Relaxed structures from a DFT study of the Σ3 (55-1)/(117)[1-10] asymmetric tilt grain boundary in rock-salt HfN

They can include metastable forms and reference structures, such as a clean host or a free molecule. Learned potentials proposed many of the starting structures, and made any amorphous part.

One form of the boundary (41 Hf and 41 N atoms), relaxed in r2SCAN:
82
Lattice="3.1999 0 0 1.5999 11.4259 0.0037 0 -5.3941 27.212" pbc="T T T"
N 2.4 5.713 0
Hf 2.4 7.946 0.284
N 2.4 10.193 0.628
Hf 0.8 1.021 0.95
N 0.8 3.262 1.3
Hf 4 5.491 1.589
N 4 7.728 1.875
Hf 4 9.956 2.184
N 2.4 0.774 2.545
Hf 2.4 3.03 2.889
N 2.4 5.264 3.25
Hf 2.4 7.521 3.508
N 2.4 9.714 3.768
Hf 0.8 0.505 4.118
N 0.8 2.805 4.448
Hf 4 5.194 4.933
N 4 7.287 4.913
Hf 4 9.467 5.441
N 2.4 0.309 5.602
Hf 2.4 2.542 5.99
N 2.4 4.679 6.268
Hf 0.8 0.073 7.234
N 4 9.871 7.642
Hf 2.4 8.277 7.93
Hf 2.4 5.156 8.344
N 4 6.775 8.259
N 0.8 3.743 8.944
Hf 2.4 2.129 9.117
N 0.8 0.531 9.484
Hf 2.4 -1.032 9.75
N 2.4 8.81 10.066
Hf 4 7.231 10.485
N 2.4 5.683 10.717
Hf 4 4.148 11.096
N 2.4 2.571 11.345
Hf 0.8 1.007 11.686
N 2.4 -0.566 11.996
Hf 0.8 -2.151 12.336
N 4 7.72 12.691
Hf 2.4 6.161 12.98
N 4 4.599 13.331
Hf 2.4 3.02 13.607
N 0.8 1.442 13.882
Hf 2.4 -0.12 14.234
N 0.8 -1.679 14.523
Hf 4 8.191 14.878
N 2.4 6.607 15.217
Hf 4 5.034 15.528
N 2.4 3.47 15.868
Hf 0.8 1.893 16.117
N 2.4 0.358 16.496
Hf 0.8 -1.19 16.729
N 2.4 -2.77 17.147
Hf 2.4 7.073 17.464
N 4 5.509 17.73
Hf 2.4 3.911 18.097
N 4 2.297 18.27
Hf 2.4 0.885 18.87
N 0.8 -0.734 18.955
Hf 2.4 -2.236 19.284
N 0.8 -3.831 19.572
Hf 4 5.967 19.98
N 2.4 1.362 20.946
Hf 2.4 3.498 21.224
N 2.4 5.732 21.612
Hf 0.8 -3.426 21.773
N 0.8 -1.246 22.301
Hf 0.8 0.847 22.281
N 4 3.236 22.766
Hf 4 5.535 23.096
N 2.4 -3.674 23.446
Hf 2.4 -1.48 23.706
N 2.4 0.777 23.964
Hf 2.4 3.011 24.325
N 2.4 5.267 24.668
Hf 0.8 -3.916 25.03
N 0.8 -1.687 25.339
Hf 0.8 0.55 25.625
N 4 2.779 25.914
Hf 4 5.02 26.264
N 2.4 -4.152 26.586
Hf 2.4 -1.905 26.93

One form of the boundary (42 Hf and 42 N atoms), relaxed in r2SCAN:
84
Lattice="3.1999 0 0 1.5999 11.4259 -0.0003 0 -1.0375 27.9421" pbc="T T T"
N 0 0 0
Hf 3.2 2.245 0.349
N 3.2 4.485 0.649
Hf 3.2 6.72 0.93
N 3.2 8.96 1.243
Hf 3.2 11.194 1.575
N 1.6 2.004 1.941
Hf 1.6 4.251 2.219
N 1.6 6.502 2.556
Hf 1.6 8.761 2.88
N 1.6 10.938 3.158
Hf 3.2 1.72 3.504
N 3.2 4.029 3.821
Hf 3.2 6.398 4.194
N 3.2 8.499 4.268
Hf 3.2 10.682 4.841
N 1.6 1.569 5.035
Hf 1.6 3.774 5.418
N 1.6 5.986 5.675
Hf 3.2 1.25 6.672
N 3.2 3.56 6.883
N 3.2 11.024 7.04
Hf 3.2 5.961 7.229
Hf 1.6 9.387 7.323
N 3.2 8.01 7.705
Hf 1.6 3.325 8.48
N 3.2 1.656 8.918
Hf 1.6 0.096 9.155
N 1.6 9.954 9.476
Hf 3.2 8.33 9.87
N 1.6 6.894 10.298
Hf 3.2 5.324 10.448
N 1.6 3.729 10.775
Hf 3.2 2.183 11.048
N 1.6 0.599 11.397
Hf 1.6 10.437 11.77
N 3.2 8.871 12.072
Hf 1.6 7.328 12.453
N 3.2 5.755 12.688
Hf 1.6 4.19 12.999
N 3.2 2.603 13.252
Hf 1.6 1.039 13.645
N 0 -0.519 13.971
Hf 3.2 9.348 14.297
N 1.6 7.784 14.691
Hf 3.2 6.197 14.944
N 1.6 4.633 15.254
Hf 3.2 3.059 15.489
N 1.6 1.516 15.87
Hf 3.2 -0.049 16.172
N 3.2 9.789 16.545
Hf 1.6 8.204 16.894
N 3.2 6.658 17.167
Hf 1.6 5.064 17.494
N 3.2 3.494 17.644
Hf 1.6 2.057 18.072
N 3.2 0.434 18.466
Hf 3.2 10.292 18.787
N 1.6 8.732 19.025
Hf 3.2 7.063 19.463
N 1.6 2.377 20.238
Hf 3.2 1.001 20.619
Hf 1.6 4.427 20.713
N 1.6 -0.636 20.902
N 1.6 6.827 21.059
Hf 1.6 9.137 21.27
N 3.2 4.402 22.267
Hf 3.2 6.614 22.524
N 3.2 8.818 22.907
Hf 1.6 -0.294 23.101
N 1.6 1.889 23.674
Hf 1.6 3.99 23.748
N 1.6 6.359 24.121
Hf 1.6 8.667 24.439
N 3.2 -0.55 24.785
Hf 3.2 1.626 25.062
N 3.2 3.886 25.386
Hf 3.2 6.137 25.724
N 3.2 8.384 26.001
Hf 1.6 -0.806 26.367
N 1.6 1.428 26.699
Hf 1.6 3.668 27.013
N 1.6 5.903 27.293
Hf 1.6 8.143 27.593

One form of the boundary (78 Hf and 78 N atoms), relaxed in r2SCAN:
156
Lattice="6.3998 0 -0.0001 -1.5999 11.4259 0.0034 3.2029 0.7444 25.868" pbc="T T T"
Hf 0 0 0
Hf 3.2 0 0
N 0 2.248 0.363
N 3.2 2.248 0.36
Hf 0 4.487 0.665
Hf 3.2 4.485 0.664
N 0.002 6.717 0.916
N 3.2 6.715 0.918
Hf -0.005 8.948 1.214
Hf 3.204 8.949 1.211
N 0.003 11.199 1.593
N 3.198 11.199 1.593
Hf 1.59 2.025 1.945
Hf 4.809 2.025 1.944
N 1.606 4.252 2.309
N 4.796 4.253 2.309
Hf 1.598 6.516 2.54
Hf 4.803 6.517 2.542
N 1.6 8.704 2.79
N 4.8 8.709 2.794
Hf 1.6 10.9 3.149
Hf 4.8 10.923 3.157
N 3.2 1.763 3.526
N 6.401 1.807 3.511
Hf 0.003 4.179 4.001
Hf 3.2 4.212 3.995
N 0.002 6.28 3.958
N 3.201 6.292 3.966
Hf 0 8.453 4.46
Hf 3.203 8.456 4.453
N 0.012 10.735 4.657
N 3.19 10.736 4.657
Hf 1.651 1.529 5.072
Hf 4.751 1.527 5.071
N 1.603 3.683 5.312
N 4.801 3.683 5.31
Hf 1.601 10.412 6.289
Hf 4.801 10.42 6.267
N 3.201 1.244 6.564
N 0.008 8.818 6.667
N 3.195 8.814 6.668
Hf 1.611 7.226 6.959
Hf 4.793 7.236 6.959
N 3.202 5.725 7.252
N 6.402 5.711 7.269
Hf 1.551 4.177 7.391
Hf 4.855 4.178 7.377
N 6.399 2.665 7.923
Hf 1.623 1.044 8.134
Hf 4.775 1.045 8.134
N 4.8 10.911 8.516
N 1.601 10.809 8.562
Hf -0.004 9.321 8.79
Hf 3.206 9.32 8.793
N 1.6 7.742 9.083
N 4.802 7.741 9.088
Hf 3.208 6.159 9.484
Hf 6.394 6.16 9.494
N 1.591 4.62 9.732
N 4.811 4.616 9.737
Hf 3.203 3.069 10.067
Hf 6.4 3.055 10.071
N 1.573 1.488 10.38
N 4.828 1.487 10.38
Hf 1.599 11.388 10.702
Hf 4.802 11.352 10.715
N 3.199 9.793 11.031
N 6.404 9.788 11.033
Hf 1.606 8.209 11.34
Hf 4.796 8.185 11.329
N 3.193 6.646 11.689
N 6.409 6.645 11.702
Hf 1.612 5.072 11.967
Hf 4.791 5.079 11.98
N 3.199 3.51 12.325
N 6.402 3.518 12.321
Hf 1.609 1.944 12.607
Hf 4.793 1.948 12.606
N 6.399 0.388 12.935
N 1.603 11.79 12.933
Hf 3.209 10.23 13.262
Hf 6.393 10.234 13.26
N 1.6 8.66 13.547
N 4.803 8.668 13.543
Hf 3.211 7.099 13.888
Hf 6.39 7.106 13.901
N 1.593 5.533 14.166
N 4.809 5.532 14.178
Hf 3.206 3.993 14.539
Hf 6.396 3.969 14.528
N 1.598 2.39 14.835
N 4.804 2.385 14.837
Hf 3.2 0.826 15.153
Hf 6.403 0.79 15.166
N 3.174 10.691 15.488
N 6.429 10.69 15.488
Hf 1.602 9.123 15.797
Hf 4.799 9.109 15.801
N 3.191 7.562 16.131
N 6.411 7.558 16.136
Hf 1.608 6.018 16.374
Hf 4.794 6.019 16.384
N 3.2 4.437 16.78
N 6.402 4.436 16.784
Hf 4.796 2.858 17.074
Hf 8.006 2.857 17.078
N 6.401 1.369 17.306
N 3.202 1.267 17.352
Hf 3.227 11.133 17.734
Hf 6.379 11.134 17.734
N 1.604 9.513 17.945
Hf 3.148 8 18.491
Hf 6.451 8.001 18.477
N 1.601 6.467 18.599
N 4.8 6.453 18.616
Hf 3.209 4.942 18.909
Hf 6.391 4.952 18.909
N 4.807 3.364 19.2
N 7.994 3.36 19.201
N 4.801 10.934 19.304
Hf 3.201 1.758 19.601
Hf 6.401 1.766 19.579
N 3.201 8.495 20.558
N 6.399 8.495 20.556
Hf 6.351 10.649 20.796
Hf 3.252 10.651 20.797
N 4.813 1.442 21.211
N 7.99 1.443 21.211
Hf 4.799 3.722 21.415
Hf 8.002 3.725 21.408
N 4.802 5.886 21.902
N 8 5.898 21.91
Hf 4.802 7.966 21.872
Hf 7.999 7.999 21.867
N 4.802 10.415 22.342
N 1.601 10.371 22.357
Hf 3.202 1.255 22.711
Hf 6.402 1.278 22.719
N 3.202 3.469 23.074
N 6.402 3.474 23.078
Hf 3.199 5.661 23.326
Hf 6.404 5.662 23.328
N 3.207 7.924 23.559
N 6.396 7.926 23.558
Hf 3.193 10.153 23.924
Hf 6.412 10.153 23.923
N 4.804 0.979 24.275
N 7.999 0.979 24.275
Hf 4.798 3.229 24.657
Hf 8.007 3.23 24.654
N 4.802 5.463 24.95
N 8 5.461 24.952
Hf 4.802 7.693 25.204
Hf 8.002 7.691 25.203
N 4.802 9.93 25.508
N 8.002 9.93 25.505

One form of the boundary (41 Hf and 41 N atoms), relaxed in r2SCAN:
82
Lattice="3.1999 0 0 1.5999 11.4259 0.003 0 -5.5481 27.2151" pbc="T T T"
N 0 0 0
Hf 3.2 2.234 0.316
N 3.2 4.464 0.629
Hf 3.2 6.714 0.934
N 3.2 8.966 1.273
Hf 1.6 -0.214 1.628
N 1.6 1.997 1.86
Hf 1.6 4.212 2.184
N 1.6 6.502 2.529
Hf 1.6 8.798 2.892
N 3.2 -0.436 3.249
Hf 3.2 1.789 3.554
N 3.2 4.109 3.705
Hf 3.2 6.246 4.111
N 3.2 8.547 4.441
Hf 1.6 -0.711 4.91
Hf 1.6 3.734 5.337
N 1.6 5.996 5.589
N 3.2 2.238 5.672
Hf 1.6 8.209 6.017
N 3.2 -1.054 6.277
Hf 3.2 5.743 7.207
N 1.6 4.054 7.61
Hf 3.2 2.457 7.703
Hf 3.2 -0.655 8.333
N 1.6 0.988 8.293
N 3.2 9.394 8.961
Hf 1.6 7.762 9.117
N 3.2 6.155 9.471
Hf 1.6 4.593 9.731
N 3.2 3.018 10.099
Hf 1.6 1.457 10.451
N 3.2 -0.087 10.742
Hf 1.6 -1.642 11.102
N 1.6 8.206 11.35
Hf 3.2 6.635 11.684
N 1.6 5.052 11.952
Hf 3.2 3.499 12.378
N 1.6 1.921 12.627
Hf 3.2 0.376 13.018
N 1.6 -1.192 13.327
Hf 3.2 -2.771 13.608
N 3.2 7.077 13.89
Hf 1.6 5.509 14.198
N 3.2 3.963 14.589
Hf 1.6 2.386 14.838
N 3.2 0.833 15.264
Hf 1.6 -0.75 15.532
N 3.2 -2.321 15.867
Hf 3.2 7.527 16.114
N 1.6 5.972 16.475
Hf 3.2 4.428 16.766
N 1.6 2.867 17.117
Hf 3.2 1.292 17.485
N 1.6 -0.271 17.746
Hf 3.2 -1.877 18.1
N 1.6 -3.509 18.256
N 3.2 4.897 18.924
Hf 1.6 6.54 18.883
Hf 1.6 3.428 19.514
N 3.2 1.831 19.606
Hf 1.6 0.142 20.009
N 1.6 6.938 20.94
Hf 3.2 -2.324 21.2
N 1.6 3.647 21.544
N 3.2 -0.111 21.628
Hf 3.2 2.151 21.88
Hf 3.2 6.596 22.307
N 1.6 -2.662 22.775
Hf 1.6 -0.361 23.106
N 1.6 1.776 23.511
Hf 1.6 4.096 23.663
N 1.6 6.321 23.968
Hf 3.2 -2.913 24.325
N 3.2 -0.617 24.688
Hf 3.2 1.673 25.032
N 3.2 3.888 25.357
Hf 3.2 6.099 25.588
N 1.6 -3.081 25.944
Hf 1.6 -0.829 26.283
N 1.6 1.421 26.587
Hf 1.6 3.651 26.9
